Relaxed crystal structures

NaCoPO4 (Pc), relaxed in PBE:
{"group": "Pn", "cell": {"a": 7.337, "b": 5.278, "c": 5.233, "beta": 90.29}, "sites": [["Co", "2a", 0.125, 0.7912, 0], ["P", "2a", 0.3726, 0.2952, 0.0032], ["Na", "2a", 0.1207, 0.2097, 0.4903], ["O", "2a", 0.047, 0.7943, 0.3615], ["O", "2a", 0.4021, 0.2535, 0.2952], ["O", "2a", 0.2005, 0.1442, 0.9174], ["O", "2a", 0.3408, 0.5816, 0.9435]]}

NaCoPO4 (P21), relaxed in PBE:
{"group": "P2_1", "cell": {"a": 7.575, "b": 5.128, "c": 5.22, "beta": 90.06}, "sites": [["Co", "2a", 0.0002, 0, 0.8027], ["P", "2a", 0.7653, 1.0051, 0.302], ["Na", "2a", 0.5057, 0.9691, 0.7799], ["O", "2a", 0.9187, 0.8647, 0.145], ["O", "2a", 0.7947, 0.9441, 0.5919], ["O", "2a", 0.7835, 0.3029, 0.2486], ["O", "2a", 0.5817, 0.9135, 0.2211]]}

NaCoCl3 (Cc), relaxed in PBE:
{"group": "Cc", "cell": {"a": 13.079, "b": 7.345, "c": 6.311, "beta": 91.72}, "sites": [["Co", "4a", 0, 0.1659, 0.5], ["Na", "4a", 0.1791, 0.3164, 1.002], ["Cl", "4a", 0.1465, 0.3162, 0.432], ["Cl", "4a", 0.8612, 0.3071, 0.387], ["Cl", "4a", 1.0059, 0.1233, 0.861]]}

NaCoF3 (Cc), relaxed in PBE:
{"group": "Cc", "cell": {"a": 10.933, "b": 6.507, "c": 5.873, "beta": 112.54}, "sites": [["Co", "4a", 0, 0.1287, 0.5], ["Na", "4a", 0.1767, 0.3809, 0.1229], ["F", "4a", 0.0651, 0.3551, 0.3793], ["F", "4a", 0.8183, 0.0864, 0.4285], ["F", "4a", 0.0712, 0.1029, 0.8654]]}

NaCoAsO4 (P21), relaxed in PBE:
{"group": "P2_1", "cell": {"a": 7.764, "b": 5.237, "c": 5.409, "beta": 90.28}, "sites": [["Co", "2a", -0.0016, 0, 0.8106], ["As", "2a", 0.7651, 0.0078, 0.3088], ["Na", "2a", 0.5051, 0.9725, 0.79], ["O", "2a", 0.932, 0.8601, 0.1411], ["O", "2a", 0.7932, 0.9413, 0.6184], ["O", "2a", 0.7844, 0.3301, 0.253], ["O", "2a", 0.5669, 0.9146, 0.2195]]}

NaMgCoF5 (Cm), relaxed in PBE:
{"group": "Im", "cell": {"a": 5.687, "b": 14.34, "c": 5.623, "beta": 91.54}, "sites": [["Mg", "4b", 0, 0.2495, 0], ["Na", "4b", 0.021, 0.1598, 0.4844], ["Co", "2a", 0.8948, 0, 0.9265], ["Co", "2a", 0.5426, 0, 0.3922], ["F", "4b", 0.2524, 0.2738, 0.2464], ["F", "4b", 0.2453, 0.261, 0.751], ["F", "4b", 0.0456, 0.1103, 0.0443], ["F", "4b", 0.4068, 0.1136, 0.4924], ["F", "2a", 0.8602, 0, 0.5711], ["F", "2a", 0.5852, 0, 0.0569]]}

NaCoPO4 (Aem2), relaxed in PBE:
{"group": "Aem2", "cell": {"a": 7.64, "b": 6.956, "c": 7.484}, "sites": [["Co", "4a", 0, 0, 0], ["Na", "4b", 0.5, 0, 0.9712], ["P", "4c", 0.768, 0.25, 0.7522], ["O", "4c", 0.0724, 0.25, 0.1141], ["O", "4c", 0.5887, 0.25, 0.6625], ["O", "8d", 0.7881, 0.0653, 0.8687]]}

NaCoPO4 (Aem2), relaxed in PBE:
{"group": "Aem2", "cell": {"a": 7.947, "b": 6.576, "c": 7.719}, "sites": [["Co", "4a", 0, 0, 0], ["Na", "4c", 0.374, 0.25, 0.8615], ["P", "4c", 0.7706, 0.25, 0.7571], ["O", "4c", 0.075, 0.25, 0.1213], ["O", "4c", 0.6012, 0.25, 0.6675], ["O", "8d", 0.7952, 0.0543, 0.8692]]}

Na2CoGeO4 (Pc), relaxed in PBE:
{"group": "Pn", "cell": {"a": 7.181, "b": 5.692, "c": 5.414, "beta": 90.01}, "sites": [["Co", "2a", 0.125, 0.8145, 0], ["Ge", "2a", 0.37, 0.3147, 0.0039], ["Na", "2a", 0.1174, 0.1744, 0.4903], ["Na", "2a", 0.3727, 0.6734, 0.4885], ["O", "2a", 0.0763, 0.794, 0.3603], ["O", "2a", 0.3975, 0.2921, 0.3318], ["O", "2a", 0.1662, 0.1516, 0.9176], ["O", "2a", 0.3433, 0.6183, 0.9207]]}

Na2CoS2 (Ibam), relaxed in PBE:
{"group": "Ibam", "cell": {"a": 6.234, "b": 11.315, "c": 5.761}, "sites": [["Co", "4a", 0, 0, 0.25], ["Na", "8j", 0.1593, 0.3562, 0], ["S", "8j", 0.2014, 0.1085, 0]]}
